Relaxed structures from a DFT study of Sn on Ge's site at the 30° Shockley partial in Ge (Fd-3m)

They can include metastable forms and reference structures, such as a clean host or a free molecule. Learned potentials proposed many of the starting structures, and made any amorphous part.

The defect in the dipole's cell (Ge575Sn), relaxed in r2SCAN:
576
Lattice="21.4749 -19.7064 0.976 20.3655 19.7064 -0.8394 0 0 16.0607" pbc="T T T"
Ge 12.501 9.422 -0.343
Ge 28.792 10.252 -0.291
Ge 17.222 6.144 -0.163
Ge 24.199 6.113 -0.151
Ge 26.499 6.957 -0.194
Ge 26.5 9.409 -0.214
Ge 14.835 10.236 -0.225
Ge 21.849 10.231 -0.177
Ge 14.878 12.706 -0.192
Ge 21.943 2.857 -0.054
Ge 17.278 3.685 -0.094
Ge 24.252 3.666 -0.091
Ge 19.545 6.956 -0.137
Ge 19.526 9.414 -0.149
Ge 21.856 12.693 -0.113
Ge 17.22 13.518 -0.124
Ge 24.17 13.515 -0.145
Ge 24.205 15.973 -0.075
Ge 17.279 15.981 -0.046
Ge 19.614 16.827 -0.032
Ge 19.745 -0.418 0.086
Ge 15.199 0.404 0.072
Ge 22.044 0.402 0.062
Ge 12.934 -0.43 0.153
Ge 12.97 -2.9 0.286
Ge 26.891 -2.866 0.267
Ge 29.328 -6.949 0.425
Ge 10.75 -6.302 0.459
Ge 31.663 -6.09 0.527
Ge 10.742 -3.896 0.458
Ge 31.668 -3.594 0.465
Ge 8.413 -7.023 0.583
Ge 6.142 -2.894 0.702
Ge 34.039 -2.833 0.879
Ge 6.203 -0.408 0.878
Ge 3.947 0.431 0.976
Ge 41.291 -0.412 1.106
Ge 39.007 0.424 1.172
Ge 4.232 2.889 1.203
Ge 34.262 -0.384 1.349
Ge 6.601 3.69 1.281
Ge 6.646 6.157 1.368
Ge 34.563 3.769 1.496
Ge 34.586 6.207 1.539
Ge 8.995 6.941 1.579
Ge 11.342 10.27 1.64
Ge 32.259 3 1.718
Ge 13.707 6.134 1.745
Ge 29.96 7.01 1.67
Ge 29.947 9.449 1.694
Ge 9.599 -0.654 1.793
Ge 11.431 2.808 1.752
Ge 13.751 3.668 1.831
Ge 27.67 6.152 1.803
Ge 16.034 6.956 1.826
Ge 16.001 9.422 1.793
Ge 23.068 9.363 1.752
Ge 18.321 10.235 1.837
Ge 25.349 10.224 1.797
Ge 25.313 12.677 1.842
Ge 18.457 2.86 1.938
Ge 25.42 2.861 1.925
Ge 20.77 3.68 1.942
Ge 27.712 3.698 1.859
Ge 20.712 6.137 1.881
Ge 23.04 6.923 1.85
Ge 18.373 12.7 1.889
Ge 20.692 13.552 1.888
Ge 30.092 -0.394 2.018
Ge 25.554 0.406 2.017
Ge 20.744 16.002 1.964
Ge 23.076 16.812 1.956
Ge 16.285 -0.421 2.134
Ge 23.253 -0.418 2.06
Ge 11.747 0.381 2.133
Ge 18.586 0.406 2.091
Ge 18.763 -16.811 2.194
Ge 21.087 -15.983 2.172
Ge 21.138 -13.525 2.247
Ge 21.068 -3.69 2.209
Ge 16.421 -2.877 2.225
Ge 23.381 -2.872 2.213
Ge 16.527 -12.685 2.306
Ge 23.464 -12.706 2.264
Ge 16.527 -10.236 2.332
Ge 23.48 -10.245 2.296
Ge 18.838 -9.418 2.293
Ge 25.809 -9.432 2.344
Ge 18.813 -6.964 2.279
Ge 25.798 -6.968 2.323
Ge 14.173 -6.165 2.346
Ge 21.126 -6.146 2.268
Ge 14.128 -3.712 2.292
Ge 28.086 -3.682 2.319
Ge 28.127 -6.147 2.404
Ge 9.582 -3.011 2.432
Ge 30.406 -2.821 2.398
Ge 32.241 0.643 2.357
Ge 30.49 -10.279 2.51
Ge 11.899 -9.461 2.457
Ge 11.883 -7.022 2.48
Ge 32.841 -6.95 2.571
Ge 7.256 -6.218 2.611
Ge 7.278 -3.778 2.655
Ge 35.19 -6.164 2.782
Ge 7.58 0.38 2.8
Ge 35.238 -3.696 2.868
Ge 37.607 -2.893 2.947
Ge 2.831 -0.422 2.977
Ge 0.546 0.42 3.038
Ge 37.894 -0.435 3.173
Ge 35.638 0.401 3.272
Ge 7.801 2.827 3.27
Ge 35.699 2.886 3.449
Ge 10.174 6.081 3.624
Ge 33.431 7.012 3.567
Ge 10.171 3.584 3.686
Ge 31.099 3.885 3.692
Ge 31.094 6.291 3.691
Ge 12.508 6.938 3.726
Ge 12.509 9.423 3.679
Ge 28.79 10.235 3.734
Ge 26.51 6.963 3.821
Ge 26.48 9.414 3.815
Ge 14.845 10.241 3.802
Ge 14.87 12.713 3.83
Ge 14.939 2.843 3.884
Ge 28.871 2.889 3.865
Ge 17.259 3.662 3.923
Ge 24.254 3.68 3.931
Ge 17.199 6.115 3.853
Ge 24.204 6.137 3.876
Ge 19.515 6.927 3.881
Ge 19.397 9.371 3.863
Sn 21.844 10.234 3.867
Ge 21.861 12.828 3.902
Ge 17.21 13.521 3.899
Ge 24.199 13.547 3.87
Ge 24.241 15.998 3.935
Ge 28.905 0.418 3.998
Ge 21.95 2.861 3.959
Ge 17.267 15.983 3.981
Ge 19.604 16.814 4.001
Ge 19.794 -0.414 4.088
Ge 26.641 -0.418 4.078
Ge 15.068 0.394 4.122
Ge 22.093 0.406 4.065
Ge 22.219 -16.814 4.172
Ge 17.634 -15.977 4.227
Ge 24.559 -15.985 4.195
Ge 17.594 -3.695 4.233
Ge 24.56 -3.696 4.245
Ge 19.897 -2.869 4.205
Ge 12.762 -0.461 4.232
Ge 17.672 -13.52 4.294
Ge 24.619 -13.524 4.275
Ge 19.987 -12.7 4.265
Ge 26.958 -12.714 4.341
Ge 19.994 -10.242 4.296
Ge 15.369 -9.421 4.35
Ge 22.313 -9.425 4.3
Ge 15.346 -6.971 4.342
Ge 22.292 -6.967 4.285
Ge 24.614 -6.154 4.314
Ge 17.651 -6.148 4.288
Ge 12.969 -2.907 4.309
Ge 26.875 -2.865 4.285
Ge 13.071 -10.264 4.432
Ge 26.984 -10.244 4.366
Ge 29.334 -6.949 4.439
Ge 29.323 -9.432 4.488
Ge 10.699 -6.175 4.484
Ge 31.672 -6.095 4.538
Ge 10.681 -3.713 4.491
Ge 31.687 -3.601 4.473
Ge 8.406 -7.024 4.601
Ge 6.197 -2.91 4.708
Ge 6.406 -0.448 4.824
Ge 34.076 -2.856 4.876
Ge 4.1 0.41 4.941
Ge 32.312 0.637 4.924
Ge 41.226 -0.42 5.172
Ge 38.94 0.418 5.246
Ge 4.255 2.879 5.207
Ge 34.449 -0.423 5.254
Ge 6.616 3.68 5.277
Ge 6.656 6.15 5.373
Ge 34.586 3.777 5.477
Ge 34.593 6.214 5.548
Ge 32.292 2.989 5.598
Ge 9.001 6.939 5.59
Ge 29.955 7.015 5.739
Ge 29.947 9.452 5.738
Ge 11.341 10.271 5.657
Ge 11.4 2.791 5.783
Ge 13.696 6.122 5.768
Ge 27.664 6.155 5.828
Ge 16.027 6.947 5.845
Ge 15.999 9.415 5.834
Ge 30.267 -0.368 5.925
Ge 25.415 2.863 5.95
Ge 13.733 3.65 5.852
Ge 27.706 3.701 5.869
Ge 20.714 6.137 5.896
Ge 23.041 6.921 5.903
Ge 18.322 10.229 5.885
Ge 25.344 10.22 5.855
Ge 18.377 12.694 5.897
Ge 25.306 12.672 5.868
Ge 20.696 13.55 5.932
Ge 18.461 2.86 5.95
Ge 20.773 3.68 5.954
Ge 23.064 9.36 5.977
Ge 20.753 16.001 5.999
Ge 23.087 16.814 5.965
Ge 16.323 -0.423 6.099
Ge 23.225 -0.42 6.108
Ge 18.613 0.407 6.073
Ge 25.516 0.408 6.082
Ge 18.753 -16.814 6.218
Ge 21.079 -15.982 6.195
Ge 21.065 -3.691 6.227
Ge 16.426 -2.878 6.232
Ge 23.376 -2.873 6.231
Ge 21.133 -13.523 6.266
Ge 16.532 -12.681 6.315
Ge 23.46 -12.701 6.282
Ge 16.528 -10.232 6.347
Ge 23.481 -10.24 6.312
Ge 18.839 -9.417 6.309
Ge 18.811 -6.963 6.299
Ge 25.806 -6.96 6.337
Ge 21.124 -6.146 6.286
Ge 14.134 -3.715 6.313
Ge 28.103 -3.664 6.329
Ge 11.572 0.355 6.257
Ge 11.9 -9.465 6.443
Ge 25.811 -9.425 6.361
Ge 11.887 -7.028 6.443
Ge 14.179 -6.168 6.354
Ge 28.138 -6.135 6.414
Ge 30.437 -2.803 6.398
Ge 30.49 -10.281 6.525
Ge 32.836 -6.949 6.592
Ge 7.247 -6.225 6.633
Ge 9.549 -3.001 6.584
Ge 7.255 -3.787 6.704
Ge 35.181 -6.159 6.809
Ge 35.224 -3.688 6.904
Ge 2.9 -0.419 6.936
Ge 7.393 0.417 6.929
Ge 37.585 -2.884 6.975
Ge 0.613 0.42 7.01
Ge 37.743 -0.415 7.24
Ge 9.528 -0.648 7.259
Ge 7.764 2.849 7.306
Ge 35.441 0.449 7.357
Ge 35.656 2.916 7.473
Ge 10.164 6.084 7.644
Ge 33.435 7.012 7.58
Ge 10.152 3.591 7.708
Ge 31.158 3.699 7.69
Ge 31.142 6.162 7.697
Ge 12.501 6.938 7.743
Ge 12.5 9.422 7.698
Ge 26.499 6.958 7.842
Ge 26.5 9.409 7.845
Ge 14.834 10.235 7.825
Ge 28.792 10.253 7.758
Ge 14.878 12.706 7.841
Ge 29.074 0.443 7.949
Ge 14.963 2.853 7.896
Ge 28.87 2.891 7.873
Ge 17.278 3.685 7.936
Ge 17.222 6.143 7.868
Ge 24.199 6.113 7.908
Ge 19.545 6.956 7.898
Ge 19.525 9.414 7.88
Ge 21.849 10.231 7.916
Ge 21.856 12.693 7.915
Ge 17.219 13.517 7.906
Ge 24.17 13.515 7.89
Ge 21.943 2.857 7.977
Ge 24.252 3.666 7.958
Ge 17.279 15.98 7.987
Ge 24.205 15.973 7.955
Ge 19.615 16.825 8.018
Ge 19.745 -0.418 8.117
Ge 26.767 -0.415 8.059
Ge 15.199 0.404 8.103
Ge 22.044 0.402 8.093
Ge 22.234 -16.814 8.18
Ge 17.614 -15.98 8.246
Ge 24.573 -15.988 8.2
Ge 17.586 -3.693 8.25
Ge 19.888 -2.872 8.222
Ge 12.934 -0.43 8.184
Ge 17.662 -13.522 8.311
Ge 24.625 -13.527 8.283
Ge 19.98 -12.702 8.283
Ge 19.995 -10.243 8.311
Ge 22.314 -9.424 8.316
Ge 22.298 -6.965 8.299
Ge 17.64 -6.148 8.305
Ge 24.621 -6.149 8.327
Ge 24.567 -3.689 8.257
Ge 12.97 -2.901 8.317
Ge 26.891 -2.866 8.296
Ge 26.965 -12.722 8.351
Ge 26.985 -10.25 8.379
Ge 13.054 -10.247 8.448
Ge 15.364 -9.427 8.366
Ge 15.335 -6.977 8.36
Ge 29.322 -9.434 8.502
Ge 29.328 -6.949 8.455
Ge 10.75 -6.302 8.491
Ge 10.742 -3.896 8.49
Ge 31.668 -3.594 8.495
Ge 8.413 -7.022 8.615
Ge 31.662 -6.091 8.557
Ge 6.142 -2.894 8.733
Ge 34.039 -2.833 8.909
Ge 6.202 -0.408 8.909
Ge 3.947 0.431 9.008
Ge 41.291 -0.413 9.146
Ge 39.007 0.423 9.204
Ge 4.232 2.889 9.234
Ge 6.601 3.689 9.313
Ge 34.263 -0.385 9.379
Ge 6.646 6.156 9.399
Ge 34.564 3.768 9.526
Ge 34.587 6.207 9.569
Ge 8.994 6.94 9.611
Ge 32.26 2.999 9.747
Ge 29.963 7.009 9.703
Ge 29.958 9.448 9.731
Ge 11.337 10.27 9.675
Ge 9.599 -0.654 9.825
Ge 11.434 2.81 9.784
Ge 13.71 6.136 9.777
Ge 27.672 6.151 9.836
Ge 16.026 9.423 9.838
Ge 13.754 3.67 9.862
Ge 27.714 3.697 9.891
Ge 20.715 6.135 9.914
Ge 16.039 6.959 9.859
Ge 23.029 6.95 9.904
Ge 23.006 9.407 9.905
Ge 18.357 10.236 9.884
Ge 25.319 10.225 9.851
Ge 18.375 12.699 9.917
Ge 25.316 12.676 9.876
Ge 20.702 13.519 9.933
Ge 30.092 -0.395 10.048
Ge 18.458 2.862 9.968
Ge 25.424 2.853 9.962
Ge 20.772 3.679 9.973
Ge 20.752 15.979 10.008
Ge 23.075 16.808 9.988
Ge 23.253 -0.42 10.09
Ge 18.586 0.408 10.122
Ge 25.556 0.4 10.05
Ge 18.763 -16.811 10.224
Ge 21.087 -15.983 10.203
Ge 21.068 -3.69 10.239
Ge 23.381 -2.874 10.243
Ge 16.287 -0.419 10.164
Ge 11.748 0.383 10.164
Ge 21.138 -13.525 10.278
Ge 16.527 -12.686 10.336
Ge 23.464 -12.707 10.294
Ge 23.479 -10.246 10.326
Ge 18.839 -9.418 10.322
Ge 18.814 -6.964 10.309
Ge 21.126 -6.146 10.298
Ge 14.13 -3.71 10.322
Ge 28.086 -3.684 10.348
Ge 16.422 -2.875 10.256
Ge 16.529 -10.236 10.361
Ge 25.808 -9.432 10.374
Ge 25.798 -6.969 10.353
Ge 14.175 -6.164 10.377
Ge 28.127 -6.148 10.434
Ge 30.405 -2.822 10.428
Ge 32.241 0.642 10.387
Ge 30.486 -10.28 10.543
Ge 11.907 -9.46 10.49
Ge 11.885 -7.022 10.51
Ge 9.582 -3.011 10.464
Ge 32.841 -6.95 10.602
Ge 7.257 -6.218 10.642
Ge 7.277 -3.779 10.686
Ge 35.19 -6.163 10.813
Ge 7.577 0.375 10.833
Ge 35.237 -3.696 10.9
Ge 37.606 -2.895 10.978
Ge 2.83 -0.424 11.008
Ge 0.547 0.422 11.072
Ge 37.894 -0.436 11.204
Ge 35.638 0.4 11.303
Ge 7.8 2.823 11.302
Ge 35.699 2.886 11.479
Ge 33.434 7.011 11.597
Ge 10.171 3.584 11.716
Ge 31.102 3.883 11.722
Ge 10.174 6.08 11.655
Ge 31.097 6.29 11.721
Ge 12.512 9.423 11.709
Ge 12.509 6.938 11.756
Ge 26.484 9.416 11.845
Ge 14.85 10.241 11.833
Ge 28.795 10.235 11.763
Ge 14.949 2.854 11.914
Ge 28.874 2.886 11.895
Ge 17.217 6.139 11.884
Ge 24.203 6.133 11.906
Ge 19.541 6.955 11.912
Ge 26.509 6.965 11.852
Ge 19.524 9.415 11.895
Ge 21.846 10.234 11.899
Ge 14.872 12.714 11.861
Ge 21.86 12.694 11.929
Ge 17.213 13.519 11.929
Ge 24.179 13.514 11.9
Ge 28.907 0.416 12.028
Ge 21.952 2.859 11.99
Ge 17.272 3.679 11.954
Ge 24.256 3.677 11.962
Ge 17.267 15.981 12.012
Ge 24.225 15.973 11.965
Ge 19.606 16.809 12.031
Ge 19.795 -0.414 12.119
Ge 26.644 -0.425 12.108
Ge 22.094 0.405 12.095
Ge 22.219 -16.813 12.203
Ge 24.559 -15.985 12.226
Ge 19.897 -2.869 12.235
Ge 15.074 0.402 12.152
Ge 17.635 -15.977 12.257
Ge 17.672 -13.521 12.324
Ge 24.618 -13.524 12.305
Ge 19.986 -12.7 12.295
Ge 19.994 -10.242 12.326
Ge 22.313 -9.426 12.33
Ge 22.292 -6.968 12.316
Ge 24.614 -6.155 12.344
Ge 17.652 -6.148 12.318
Ge 17.595 -3.694 12.263
Ge 24.56 -3.698 12.275
Ge 12.972 -2.903 12.339
Ge 26.877 -2.87 12.316
Ge 12.767 -0.455 12.262
Ge 26.957 -12.714 12.372
Ge 26.981 -10.244 12.397
Ge 15.375 -9.42 12.38
Ge 15.348 -6.971 12.372
Ge 13.08 -10.264 12.462
Ge 29.319 -9.432 12.519
Ge 29.332 -6.949 12.469
Ge 10.702 -6.174 12.515
Ge 10.684 -3.711 12.522
Ge 31.685 -3.601 12.504
Ge 8.41 -7.023 12.631
Ge 31.671 -6.094 12.568
Ge 6.185 -2.926 12.738
Ge 34.074 -2.855 12.906
Ge 6.399 -0.459 12.854
Ge 4.098 0.409 12.971
Ge 32.312 0.636 12.954
Ge 41.227 -0.424 13.203
Ge 4.254 2.878 13.237
Ge 34.449 -0.423 13.285
Ge 38.941 0.417 13.277
Ge 6.615 3.679 13.307
Ge 6.655 6.15 13.402
Ge 34.587 3.777 13.508
Ge 32.293 2.988 13.629
Ge 34.595 6.213 13.579
Ge 9 6.939 13.62
Ge 11.337 10.272 13.683
Ge 11.402 2.792 13.813
Ge 13.699 6.124 13.796
Ge 29.958 7.015 13.767
Ge 29.957 9.452 13.762
Ge 13.736 3.652 13.882
Ge 27.708 3.699 13.898
Ge 20.717 6.136 13.924
Ge 27.666 6.153 13.855
Ge 23.031 6.95 13.911
Ge 16.031 6.95 13.874
Ge 16.024 9.416 13.85
Ge 23.005 9.406 13.885
Ge 18.357 10.231 13.9
Ge 25.318 10.222 13.863
Ge 18.38 12.693 13.929
Ge 25.31 12.672 13.895
Ge 20.707 13.517 13.947
Ge 30.267 -0.368 13.956
Ge 18.463 2.863 13.98
Ge 25.419 2.853 13.974
Ge 20.775 3.68 13.984
Ge 20.76 15.978 14.016
Ge 23.086 16.81 13.993
Ge 16.325 -0.421 14.129
Ge 23.225 -0.421 14.138
Ge 18.614 0.409 14.103
Ge 25.518 0.401 14.11
Ge 18.753 -16.815 14.248
Ge 21.078 -15.98 14.226
Ge 21.132 -13.522 14.297
Ge 16.533 -12.681 14.346
Ge 23.459 -12.7 14.313
Ge 23.48 -10.239 14.343
Ge 18.84 -9.416 14.34
Ge 18.812 -6.963 14.329
Ge 21.124 -6.147 14.317
Ge 14.136 -3.713 14.343
Ge 21.065 -3.691 14.257
Ge 16.427 -2.876 14.262
Ge 23.376 -2.875 14.262
Ge 11.573 0.356 14.287
Ge 16.53 -10.232 14.378
Ge 25.81 -9.425 14.392
Ge 25.805 -6.96 14.368
Ge 14.18 -6.167 14.384
Ge 28.138 -6.135 14.445
Ge 28.103 -3.665 14.36
Ge 30.436 -2.804 14.429
Ge 11.907 -9.464 14.47
Ge 11.889 -7.028 14.473
Ge 30.488 -10.281 14.553
Ge 32.835 -6.948 14.621
Ge 9.549 -3 14.613
Ge 7.25 -6.224 14.663
Ge 7.254 -3.787 14.734
Ge 35.181 -6.158 14.838
Ge 35.222 -3.687 14.933
Ge 37.583 -2.885 15.004
Ge 2.899 -0.422 14.965
Ge 0.614 0.424 15.036
Ge 7.391 0.413 14.956
Ge 9.528 -0.648 15.287
Ge 37.741 -0.415 15.27
Ge 7.763 2.846 15.335
Ge 35.44 0.45 15.387
Ge 35.656 2.916 15.504
Ge 33.435 7.012 15.61
Ge 10.152 3.59 15.737
Ge 31.158 3.699 15.72
Ge 10.163 6.084 15.673
Ge 31.142 6.162 15.727
Ge 12.501 6.938 15.771
Ge 14.963 2.853 15.926
Ge 28.87 2.891 15.903
Ge 29.074 0.443 15.98
Ge 26.767 -0.415 16.09
Ge 22.235 -16.811 16.209
Ge 24.573 -15.986 16.229
Ge 17.614 -15.98 16.277
Ge 17.662 -13.521 16.342
Ge 24.626 -13.525 16.313
Ge 19.98 -12.701 16.314
Ge 19.995 -10.242 16.343
Ge 22.314 -9.423 16.347
Ge 22.298 -6.964 16.33
Ge 17.64 -6.149 16.335
Ge 17.586 -3.693 16.28
Ge 24.567 -3.689 16.288
Ge 19.888 -2.872 16.252
Ge 26.965 -12.721 16.381
Ge 26.986 -10.249 16.409
Ge 15.364 -9.427 16.397
Ge 15.335 -6.977 16.39
Ge 24.621 -6.149 16.358
Ge 13.054 -10.247 16.478
Ge 29.322 -9.433 16.532
